Relaxed structures from a DFT study of interstitial H near the interface of SiO2 on the polar faces of Al0.25Ga0.75N

They can include metastable forms and reference structures, such as a clean host or a free molecule. Learned potentials proposed many of the starting structures, and made any amorphous part.

A periodic cell (Al20Ga59H7N75O73Si33, charge -1), relaxed in r2SCAN:
267
Lattice="11.4786 0 0 -0.4415 11.4701 0 0.8757 -0.6175 24.9292" pbc="T T T"
N 8.498 7.185 0.468
N 2.305 8.834 0.451
N 9.42 4.141 0.644
N 4.633 11.054 0.595
N 6.243 4.898 0.713
N 3.275 5.704 0.679
N 0.154 6.441 0.701
N 5.425 7.932 0.66
N 1.041 3.385 0.846
N 10.762 9.562 0.849
N 7.797 10.354 0.814
N 1.89 0.409 0.875
N 10.383 1.133 0.921
N 7.223 1.919 0.876
N 4.154 2.696 0.97
Ga 8.045 5.397 1.219
Ga 3.761 0.846 1.329
Ga 11.156 4.691 1.336
Al 4.999 6.167 1.343
Ga 1.918 7.023 1.268
Ga 10.283 7.707 1.256
Ga 7.223 8.539 1.281
Ga 4.114 9.284 1.253
Al 1.062 10.057 1.299
Ga 6.8 0.098 1.361
Ga 9.019 2.394 1.405
Ga 2.794 3.969 1.426
Al 9.493 10.857 1.439
Al 0.601 1.651 1.466
Ga 5.925 3.205 1.54
N 8.098 5.401 3.164
N 4.912 6.19 3.196
N 10.248 7.715 3.228
N 7.184 8.57 3.191
N 4.144 9.194 3.248
N 1.115 9.977 3.212
N 6.778 0.119 3.309
N 3.745 0.855 3.3
N 0.635 1.637 3.328
N 8.988 2.394 3.35
N 11.187 4.682 3.282
N 1.952 7.012 3.256
N 9.463 10.802 3.31
N 5.93 3.273 3.446
N 2.802 3.983 3.361
Ga 1.964 0.325 3.881
Ga 10.333 1.121 3.936
Ga 1.038 3.43 3.949
Ga 9.405 4.204 3.908
Al 3.243 5.742 3.891
Ga 0.143 6.487 3.873
Ga 8.411 7.196 3.91
Al 5.535 7.872 3.915
Al 2.409 8.749 3.885
Ga 10.78 9.485 3.864
Ga 7.669 10.298 3.903
Ga 4.589 10.996 3.921
Ga 7.206 1.911 3.974
Ga 4.151 2.673 3.95
Al 6.351 5.131 3.964
H 6.718 6.721 4.532
N 1.94 0.342 5.832
N 3.236 5.757 5.81
N 5.385 8.054 5.846
N 2.4 8.741 5.823
N 10.78 9.518 5.819
N 10.322 1.113 5.875
N 7.197 1.832 5.916
N 4.112 2.647 5.897
N 0.997 3.445 5.886
N 9.443 4.217 5.87
N 6.315 4.928 5.886
N 0.194 6.45 5.858
N 8.56 7.255 5.89
N 7.625 10.306 5.875
N 4.599 11.015 5.898
Al 1.934 6.982 6.421
Ga 9.43 10.778 6.447
Al 6.77 0.082 6.483
Ga 3.702 0.844 6.478
Ga 0.619 1.624 6.472
Ga 8.982 2.404 6.455
Ga 5.897 3.169 6.509
Ga 2.787 3.964 6.454
Al 11.182 4.699 6.451
Ga 8.075 5.469 6.522
Ga 5.022 6.249 6.512
Ga 10.319 7.746 6.467
Ga 7.175 8.496 6.5
Al 4.129 9.27 6.471
Ga 1.057 10.032 6.452
N 11.187 4.668 8.345
N 1.935 6.961 8.334
N 6.765 0.105 8.39
N 3.673 0.888 8.445
N 0.653 1.579 8.424
N 8.981 2.387 8.384
N 2.815 3.92 8.4
N 10.29 7.774 8.426
N 4.174 9.241 8.393
N 1.069 10.097 8.429
N 9.441 10.769 8.394
N 5.867 3.215 8.475
N 8.043 5.444 8.489
N 5.062 6.246 8.524
N 7.139 8.482 8.482
Ga 0.124 6.463 8.946
Ga 2.38 8.761 8.924
Al 1.959 0.37 9.047
Ga 10.312 1.105 8.973
Ga 7.213 1.905 9.031
Al 4.118 2.676 8.952
Ga 1.036 3.393 9.037
Ga 9.42 4.167 9.024
Ga 3.28 5.684 9.038
Ga 7.661 10.28 9.006
Ga 4.564 11.048 9.034
Al 6.324 4.948 9.138
Ga 8.522 7.242 9.107
Ga 10.782 9.539 9.074
Al 5.425 8.011 9.155
N 4.085 2.726 10.794
N 10.305 1.121 10.885
N 9.44 4.102 10.942
N 0.159 6.487 10.876
N 2.362 8.687 10.867
N 7.696 10.292 10.932
N 1.99 0.388 11.004
N 7.263 1.913 10.988
N 0.998 3.309 10.989
N 3.207 5.72 11.035
N 4.537 11.026 11.032
N 6.321 4.931 11.111
N 8.542 7.244 11.058
N 10.829 9.578 11.083
Al 1.88 6.952 11.188
N 5.347 8.081 11.161
Ga 6.798 0.114 11.534
Ga 3.8 0.997 11.504
Ga 11.205 4.672 11.524
Ga 9.438 10.832 11.524
Al 0.554 1.542 11.565
Al 9.026 2.369 11.566
Ga 5.825 3.081 11.581
Ga 1.177 10.05 11.57
Ga 2.751 3.891 11.666
Ga 8.167 5.407 11.667
Ga 10.336 7.74 11.745
Ga 7.224 8.54 11.695
Al 3.948 9.336 11.663
Ga 4.981 6.215 11.804
O 5.087 1.982 13.045
O 2.689 9.751 13.118
O 11.721 0.963 13.19
H 2.796 3.782 13.186
O 6.955 -0.061 13.307
O 9.314 2.133 13.262
O 11.4 5.13 13.269
H 10.55 7.853 13.259
O 8.702 5.258 13.388
O 7.534 8.915 13.468
O 4.994 6.042 13.638
O 9.098 11.037 13.767
Si 10.303 1.082 13.968
Si 7.514 10.41 14.052
Si 10.094 5.237 14.192
Si 5.221 2.275 14.65
O 3.278 7.701 14.64
Si 3.016 9.286 14.686
O 6.397 3.419 14.777
O 4.407 10.049 14.922
Si 4.148 6.363 14.97
O 3.748 2.717 15.158
O 10.164 4.007 15.236
O 10.111 6.553 15.178
O 3.007 5.234 15.26
O 10.636 1.461 15.505
O 5.629 1.024 15.578
O 6.933 10.474 15.576
O 1.166 3.239 15.692
Si 2.702 3.748 15.829
O 1.895 9.56 15.822
O 7.763 5.595 15.898
Si 5.389 10.921 15.865
Si 11.078 2.956 16.018
Si 7.134 4.08 16.07
O 5.054 6.593 16.339
Si 8.961 6.673 16.288
O 8.647 8.271 16.519
O 10.927 9.669 16.646
O 8.146 3.013 16.747
O 5.934 4.277 17.149
Si 0.975 9.403 17.164
O 2.989 3.776 17.399
Si 9.479 9.402 17.351
O 4.896 10.57 17.357
O 10.636 3.066 17.586
O 8.618 10.753 17.632
Si 5.595 5.774 17.668
O 9.478 6.184 17.745
O 1.077 7.941 17.905
Si 9.079 2.973 18.084
O 1.447 10.545 18.236
O 6.926 6.29 18.491
O 4.393 5.642 18.729
Si 3.137 4.613 18.752
O 9.884 8.917 18.847
Si 5.375 -0.447 18.91
O 8.891 1.594 18.884
Si 8.437 5.79 18.927
Si 8.478 0.044 18.966
O 1.831 5.546 18.957
O 4.488 0.904 19.104
O 8.586 4.176 19.069
O 6.903 -0.053 19.171
Si 1.387 7.071 19.27
Si 1.691 -0.365 19.763
O 3.397 3.442 19.822
O 4.449 9.74 19.793
O 2.106 1.184 19.965
O 2.615 7.818 20.003
Si 3.591 1.86 20.083
Si 9.963 9.848 20.186
O 11.188 10.891 20.163
O 8.91 6.515 20.283
O 11.582 6.886 20.259
O 8.658 10.779 20.271
Si 3.272 9.11 20.725
O 2.139 10.264 20.811
Si 10.199 7.13 21.058
O 10.076 8.726 21.318
O 4.351 1.885 21.499
O 5.779 -0.27 22.091
O 3.646 8.654 22.239
Si 5.256 1.153 22.601
O 10.11 6.467 22.557
O 6.156 8.638 23.13
O 5.351 4.175 23.204
O 11.481 4.29 23.243
O 1.558 7.321 23.242
O 10.236 1.912 23.326
O 8.784 4.077 23.345
O 2.751 4.716 23.285
O 6.459 1.929 23.36
O 7.414 6.266 23.373
O 8.209 -0.55 23.533
O 1.572 0.878 23.494
O 4.691 6.602 23.512
O 8.747 8.352 23.546
Ga 6.027 10.368 23.538
Si 2.71 8.379 23.562
O 10.352 10.364 23.577
O 4.142 0.666 23.747
Ga 7.022 3.713 23.722
Ga 1.192 5.575 23.679
Si 8.965 6.767 23.672
O 2.028 9.869 23.667
Si 10.222 3.453 23.762
Si 4.2 5.069 23.814
Si 6.156 7.239 23.821
Ga 11.302 0.599 23.876
Si 2.735 -0.054 24.048
Si 8.879 9.883 23.979
H 8.046 1.283 24.781
H 1.944 2.748 24.75
H 11.587 9.028 24.756
H 5.137 2.117 24.887

A periodic cell (Al20Ga59H7N75O73Si33, net moment 1 μB), relaxed in r2SCAN:
267
Lattice="11.4786 0 0 -0.4415 11.4701 0 0.8757 -0.6175 24.9292" pbc="T T T"
N 2.302 8.835 0.445
N 8.498 7.175 0.478
N 4.629 11.058 0.584
N 9.412 4.148 0.671
N 6.243 4.891 0.734
N 3.291 5.711 0.707
N 0.161 6.441 0.701
N 5.425 7.93 0.674
N 1.038 3.389 0.846
N 10.759 9.562 0.843
N 7.792 10.331 0.831
N 1.885 0.411 0.865
N 10.379 1.13 0.924
N 7.229 1.904 0.866
N 4.14 2.694 0.953
Ga 8.038 5.4 1.232
Ga 10.295 7.71 1.23
Ga 4.1 9.295 1.217
Ga 6.797 0.084 1.348
Ga 3.751 0.845 1.309
Ga 11.158 4.694 1.336
Ga 1.922 7.028 1.264
Ga 7.224 8.519 1.287
Al 1.057 10.062 1.282
Ga 9.019 2.389 1.403
Ga 2.79 3.97 1.424
Al 5.017 6.169 1.357
Al 9.491 10.854 1.434
Al 0.599 1.652 1.457
Ga 5.916 3.173 1.503
N 8.06 5.433 3.213
N 4.981 6.211 3.248
N 10.277 7.722 3.212
N 7.171 8.511 3.231
N 4.118 9.221 3.224
N 1.11 9.984 3.2
N 6.78 0.096 3.3
N 3.735 0.855 3.285
N 0.633 1.643 3.32
N 8.983 2.402 3.348
N 11.18 4.689 3.283
N 1.972 7.015 3.254
N 9.454 10.797 3.308
N 5.919 3.22 3.416
N 2.811 3.994 3.359
Ga 1.958 0.329 3.877
Ga 10.333 1.124 3.931
Ga 4.132 2.657 3.944
Ga 1.037 3.434 3.947
Ga 9.404 4.206 3.92
Al 6.33 5.002 3.92
Al 3.258 5.747 3.903
Ga 0.165 6.483 3.873
Ga 8.51 7.221 3.885
Al 5.444 7.973 3.865
Al 2.391 8.76 3.881
Ga 10.789 9.501 3.862
Ga 7.669 10.284 3.912
Ga 4.582 11.018 3.916
Ga 7.215 1.881 3.967
H 6.729 6.717 4.722
N 1.945 0.344 5.824
N 6.327 4.96 5.841
N 3.239 5.759 5.81
N 5.41 8.039 5.801
N 2.409 8.743 5.812
N 10.784 9.518 5.813
N 10.326 1.115 5.867
N 7.2 1.837 5.905
N 4.119 2.651 5.886
N 1.001 3.447 5.88
N 9.449 4.217 5.872
N 0.196 6.453 5.851
N 8.546 7.253 5.863
N 7.631 10.312 5.874
N 4.605 11.014 5.887
Al 1.935 6.987 6.423
Al 6.773 0.088 6.486
Ga 3.704 0.844 6.48
Ga 0.624 1.625 6.475
Ga 8.988 2.4 6.458
Ga 5.901 3.172 6.498
Ga 2.787 3.962 6.457
Al 11.191 4.7 6.455
Ga 8.093 5.463 6.529
Ga 5.009 6.248 6.519
Ga 10.324 7.75 6.466
Ga 7.186 8.514 6.509
Al 4.137 9.268 6.461
Ga 1.063 10.037 6.458
Ga 9.439 10.783 6.451
N 11.192 4.672 8.341
N 1.938 6.965 8.326
N 6.77 0.11 8.385
N 3.68 0.89 8.438
N 0.659 1.58 8.42
N 8.986 2.388 8.38
N 2.819 3.923 8.395
N 10.29 7.776 8.415
N 4.184 9.238 8.376
N 1.076 10.099 8.426
N 9.448 10.771 8.39
N 5.873 3.227 8.453
N 8.045 5.447 8.48
N 5.067 6.249 8.511
N 7.143 8.485 8.473
Al 4.123 2.679 8.949
Ga 0.129 6.467 8.949
Ga 2.386 8.762 8.927
Ga 10.319 1.106 8.978
Ga 7.218 1.911 9.031
Ga 1.04 3.395 9.04
Ga 9.427 4.168 9.026
Ga 3.279 5.688 9.041
Ga 7.668 10.287 9.01
Ga 4.569 11.049 9.034
Al 1.966 0.373 9.054
Al 6.329 4.952 9.141
Ga 8.527 7.245 9.112
Ga 10.789 9.543 9.083
Al 5.429 8.014 9.159
N 4.093 2.732 10.785
N 10.31 1.123 10.884
N 9.443 4.106 10.937
N 0.163 6.492 10.874
N 2.369 8.69 10.864
N 7.703 10.294 10.929
N 2.001 0.394 11.005
N 7.264 1.918 10.982
N 1.001 3.312 10.987
N 3.21 5.725 11.028
N 4.542 11.028 11.025
N 6.325 4.935 11.103
N 8.547 7.247 11.054
N 10.838 9.583 11.084
Al 1.883 6.957 11.202
N 5.352 8.083 11.153
Ga 6.803 0.116 11.531
Ga 3.813 1.006 11.518
Ga 11.208 4.675 11.527
Ga 9.443 10.835 11.544
Al 0.559 1.543 11.568
Al 9.03 2.372 11.565
Ga 5.828 3.085 11.584
Ga 1.188 10.057 11.586
Ga 2.756 3.894 11.663
Ga 8.171 5.411 11.667
Ga 7.228 8.543 11.695
Al 3.952 9.341 11.665
Ga 4.984 6.218 11.806
Ga 10.341 7.744 11.75
O 5.076 1.974 13.036
O 2.678 9.765 13.112
O 11.723 0.956 13.187
H 2.802 3.782 13.181
O 6.955 -0.06 13.302
O 9.317 2.132 13.258
O 11.402 5.14 13.267
H 10.551 7.859 13.264
O 8.705 5.258 13.383
O 7.534 8.915 13.465
O 4.994 6.033 13.632
O 9.098 11.036 13.75
Si 10.305 1.082 13.968
Si 7.512 10.41 14.051
Si 10.095 5.239 14.192
Si 5.212 2.274 14.646
O 3.274 7.701 14.601
Si 3.011 9.285 14.681
O 6.391 3.415 14.763
O 4.407 10.043 14.908
Si 4.141 6.364 14.96
O 3.74 2.722 15.147
O 10.162 4.002 15.226
O 2.998 5.237 15.249
O 10.108 6.554 15.176
O 10.634 1.459 15.504
O 5.618 1.02 15.568
O 6.929 10.477 15.572
O 1.16 3.238 15.686
Si 2.694 3.752 15.824
O 1.9 9.551 15.825
O 7.758 5.597 15.887
Si 5.381 10.918 15.859
Si 11.073 2.956 16.017
Si 7.126 4.082 16.058
O 5.042 6.604 16.328
Si 8.955 6.674 16.285
O 8.646 8.273 16.515
O 10.93 9.664 16.645
O 8.136 3.016 16.738
O 5.92 4.284 17.13
Si 0.976 9.398 17.166
Si 9.481 9.4 17.348
O 4.884 10.567 17.348
O 2.98 3.781 17.394
O 10.625 3.068 17.582
O 8.623 10.753 17.627
Si 5.585 5.78 17.655
O 9.469 6.185 17.743
O 1.077 7.935 17.906
Si 9.067 2.974 18.077
O 1.446 10.537 18.242
O 6.917 6.292 18.481
Si 3.133 4.614 18.748
O 4.385 5.649 18.719
O 9.884 8.915 18.847
Si 5.373 -0.454 18.902
O 8.879 1.596 18.877
Si 8.425 5.789 18.92
Si 8.476 0.044 18.958
O 1.825 5.542 18.97
O 4.489 0.897 19.107
O 8.572 4.176 19.064
O 6.902 -0.067 19.16
Si 1.381 7.067 19.271
Si 1.691 -0.366 19.765
O 3.403 3.442 19.815
O 4.451 9.732 19.787
O 2.104 1.186 19.963
O 2.602 7.819 20.015
Si 3.589 1.86 20.075
Si 9.959 9.846 20.184
O 11.194 10.878 20.18
O 8.897 6.509 20.283
O 11.572 6.888 20.261
O 8.66 10.786 20.267
Si 3.272 9.112 20.719
O 2.151 10.275 20.819
Si 10.186 7.129 21.05
O 10.053 8.722 21.322
O 4.346 1.89 21.498
O 5.794 -0.262 22.076
O 3.649 8.661 22.239
Si 5.256 1.154 22.587
O 10.107 6.458 22.555
O 6.157 8.635 23.146
O 5.354 4.176 23.224
O 1.559 7.313 23.239
O 11.486 4.278 23.269
O 2.756 4.702 23.325
O 6.456 1.928 23.364
O 10.213 1.91 23.364
O 8.787 4.095 23.372
O 7.406 6.253 23.386
O 1.562 0.88 23.492
O 4.687 6.603 23.528
Si 2.705 8.379 23.548
Ga 6.027 10.372 23.519
O 8.213 -0.56 23.554
O 8.741 8.332 23.562
O 10.351 10.349 23.603
O 4.143 0.649 23.734
Ga 7.025 3.709 23.718
Ga 1.195 5.571 23.674
Si 8.963 6.745 23.669
O 2.01 9.863 23.67
Si 10.218 3.454 23.782
Si 4.207 5.069 23.834
Si 6.155 7.234 23.826
Ga 11.295 0.591 23.872
Si 2.728 -0.057 24.033
Si 8.877 9.862 23.988
H 1.943 2.759 24.749
H 8.065 1.259 24.769
H 11.582 9.037 24.751
H 5.111 2.118 24.869

A periodic cell (Al20Ga59H7N75O73Si33, charge +1), relaxed in r2SCAN:
267
Lattice="11.4786 0 0 -0.4415 11.4701 0 0.8757 -0.6175 24.9292" pbc="T T T"
N 2.298 8.833 0.439
N 8.495 7.169 0.479
N 4.625 11.056 0.576
N 9.408 4.146 0.677
N 6.239 4.887 0.749
N 3.288 5.713 0.71
N 0.158 6.44 0.695
N 5.421 7.929 0.673
N 1.034 3.389 0.84
N 10.755 9.556 0.839
N 7.787 10.313 0.838
N 1.881 0.41 0.857
N 10.377 1.124 0.921
N 7.232 1.89 0.855
N 4.126 2.689 0.939
Ga 8.038 5.399 1.222
Ga 10.293 7.707 1.217
Ga 4.092 9.295 1.198
Ga 6.795 0.07 1.332
Ga 3.743 0.838 1.289
Ga 11.157 4.695 1.325
Al 5.011 6.175 1.348
Ga 1.916 7.031 1.251
Ga 7.22 8.505 1.292
Al 1.052 10.062 1.267
Al 0.596 1.65 1.444
Ga 9.02 2.382 1.39
Ga 2.784 3.972 1.412
Al 9.488 10.847 1.425
Ga 5.908 3.146 1.461
N 8.042 5.444 3.227
N 1.973 7.016 3.248
N 10.278 7.721 3.206
N 4.108 9.227 3.214
N 1.104 9.985 3.191
N 6.782 0.082 3.293
N 3.729 0.853 3.274
N 0.631 1.644 3.312
N 8.982 2.403 3.342
N 11.176 4.69 3.278
N 5.003 6.218 3.257
N 7.162 8.476 3.255
N 9.448 10.792 3.304
N 5.909 3.181 3.39
N 2.811 3.998 3.352
Al 6.309 4.947 3.785
Al 5.419 7.993 3.849
Ga 1.953 0.327 3.864
Ga 10.333 1.119 3.918
Ga 7.223 1.862 3.941
Ga 4.117 2.649 3.918
Ga 1.035 3.433 3.935
Ga 9.401 4.206 3.905
Al 3.257 5.752 3.89
Ga 0.167 6.483 3.862
Ga 8.527 7.221 3.874
Al 2.383 8.765 3.872
Ga 10.789 9.503 3.853
Ga 7.668 10.268 3.905
Ga 4.578 11.022 3.902
H 6.662 6.073 5.506
N 6.355 5.115 5.747
N 1.952 0.351 5.815
N 3.211 5.764 5.803
N 0.183 6.457 5.844
N 5.415 8.023 5.781
N 2.411 8.749 5.805
N 10.786 9.52 5.806
N 10.332 1.111 5.857
N 7.208 1.858 5.889
N 4.138 2.679 5.87
N 1.012 3.443 5.871
N 9.479 4.199 5.864
N 8.523 7.234 5.851
N 7.631 10.311 5.87
N 4.611 11.022 5.877
Al 1.911 7.003 6.419
Al 4.143 9.276 6.45
Ga 9.444 10.782 6.449
Al 6.777 0.088 6.481
Ga 3.707 0.846 6.474
Ga 0.628 1.624 6.473
Ga 9.009 2.39 6.46
Ga 5.896 3.111 6.511
Ga 2.781 3.967 6.459
Al 11.218 4.698 6.454
Ga 10.318 7.76 6.46
Ga 7.182 8.519 6.512
Ga 1.067 10.043 6.457
Ga 8.239 5.452 6.599
Ga 4.891 6.309 6.573
N 11.197 4.679 8.339
N 1.938 6.974 8.319
N 6.773 0.124 8.376
N 3.687 0.905 8.426
N 0.663 1.586 8.416
N 8.993 2.394 8.376
N 5.882 3.256 8.423
N 2.821 3.933 8.391
N 10.289 7.783 8.408
N 4.188 9.245 8.366
N 1.081 10.107 8.423
N 9.452 10.775 8.385
N 8.058 5.45 8.498
N 5.057 6.259 8.518
N 7.142 8.491 8.471
Al 4.121 2.692 8.949
Ga 2.389 8.77 8.932
Ga 10.326 1.105 8.985
Ga 7.231 1.917 9.037
Ga 1.042 3.397 9.046
Ga 9.448 4.16 9.05
Ga 0.131 6.477 8.955
Ga 7.674 10.297 9.013
Ga 4.572 11.058 9.035
Al 1.973 0.381 9.058
Ga 3.26 5.695 9.064
Ga 8.534 7.267 9.128
Ga 10.794 9.552 9.09
Al 6.332 4.97 9.151
Al 5.429 8.033 9.173
N 4.106 2.746 10.777
N 10.313 1.129 10.884
N 9.45 4.111 10.948
N 0.165 6.502 10.876
N 2.372 8.698 10.866
N 7.708 10.304 10.926
N 2.011 0.407 11.004
N 7.266 1.931 10.978
N 1.006 3.32 10.988
N 3.206 5.735 11.037
N 4.546 11.039 11.019
N 6.329 4.946 11.098
N 8.549 7.259 11.059
N 10.844 9.594 11.087
Al 1.881 6.97 11.23
N 5.353 8.093 11.153
Ga 6.807 0.124 11.531
Ga 3.824 1.022 11.532
Ga 11.216 4.685 11.539
Al 0.565 1.549 11.572
Al 9.036 2.376 11.574
Ga 5.833 3.096 11.596
Ga 1.196 10.072 11.602
Ga 9.447 10.844 11.565
Ga 2.761 3.899 11.667
Ga 8.177 5.421 11.676
Ga 7.229 8.555 11.7
Al 3.952 9.354 11.672
Ga 4.985 6.229 11.815
Ga 10.345 7.757 11.761
O 5.071 1.976 13.029
O 2.673 9.785 13.109
O 11.726 0.951 13.184
H 2.814 3.772 13.182
O 6.962 -0.048 13.298
O 9.323 2.132 13.261
O 11.416 5.158 13.271
H 10.553 7.872 13.274
O 8.719 5.267 13.382
O 7.533 8.924 13.465
O 5 6.027 13.632
O 9.102 11.038 13.739
Si 10.312 1.084 13.974
Si 7.511 10.418 14.054
Si 10.107 5.246 14.201
Si 5.21 2.28 14.647
O 3.277 7.706 14.564
Si 3.012 9.29 14.679
O 6.394 3.416 14.75
O 4.411 10.044 14.896
Si 4.138 6.37 14.956
O 3.738 2.734 15.138
O 10.166 3.999 15.217
O 2.993 5.245 15.239
O 10.117 6.559 15.182
O 10.641 1.459 15.507
O 5.61 1.021 15.561
O 6.928 10.488 15.572
O 1.161 3.243 15.684
Si 2.693 3.761 15.824
O 1.908 9.546 15.827
O 7.762 5.603 15.876
Si 5.377 10.921 15.858
Si 11.076 2.959 16.021
Si 7.126 4.09 16.05
O 5.033 6.618 16.323
Si 8.956 6.679 16.287
O 8.649 8.278 16.512
O 10.937 9.663 16.641
O 8.133 3.024 16.732
O 5.913 4.297 17.111
Si 0.979 9.396 17.169
Si 9.488 9.402 17.347
O 4.873 10.568 17.343
O 2.983 3.791 17.39
O 10.621 3.075 17.582
Si 5.582 5.789 17.648
O 8.632 10.757 17.622
O 9.467 6.186 17.744
O 1.081 7.933 17.906
Si 9.061 2.979 18.075
O 1.447 10.535 18.246
O 6.915 6.298 18.472
Si 3.135 4.62 18.747
O 4.384 5.657 18.715
O 9.891 8.918 18.846
Si 5.373 -0.455 18.898
O 8.873 1.599 18.872
Si 8.42 5.792 18.918
Si 8.479 0.045 18.951
O 1.826 5.542 18.976
O 6.904 -0.075 19.149
O 4.494 0.898 19.11
O 8.564 4.178 19.063
Si 1.38 7.067 19.273
Si 1.693 -0.363 19.768
O 3.409 3.445 19.811
O 4.453 9.73 19.785
O 2.104 1.189 19.962
O 2.597 7.821 20.022
Si 3.59 1.863 20.071
Si 9.96 9.848 20.185
O 11.199 10.876 20.193
O 8.89 6.509 20.284
O 11.57 6.891 20.262
O 8.663 10.791 20.264
Si 3.272 9.115 20.714
O 2.158 10.284 20.824
Si 10.181 7.131 21.044
O 10.042 8.723 21.324
O 4.343 1.896 21.5
O 5.804 -0.256 22.062
O 3.65 8.669 22.241
Si 5.256 1.154 22.579
O 10.107 6.453 22.553
O 6.157 8.631 23.141
O 5.349 4.172 23.233
O 1.554 7.31 23.234
O 11.486 4.265 23.276
O 2.752 4.696 23.332
O 6.453 1.927 23.369
O 10.196 1.902 23.379
O 8.785 4.1 23.387
O 7.4 6.242 23.388
O 1.556 0.881 23.492
O 4.684 6.601 23.528
Si 2.698 8.379 23.537
Ga 6.027 10.369 23.499
O 8.212 -0.567 23.568
O 8.732 8.319 23.566
O 10.349 10.336 23.618
O 4.143 0.633 23.725
Ga 7.022 3.708 23.706
Ga 1.189 5.569 23.659
Si 8.959 6.733 23.662
O 1.994 9.857 23.673
Si 10.215 3.448 23.785
Si 4.202 5.069 23.832
Si 6.154 7.231 23.819
Ga 11.29 0.582 23.861
Si 2.722 -0.061 24.021
Si 8.873 9.847 23.99
H 1.938 2.76 24.743
H 11.576 9.034 24.746
H 8.076 1.24 24.757
H 5.086 2.115 24.853
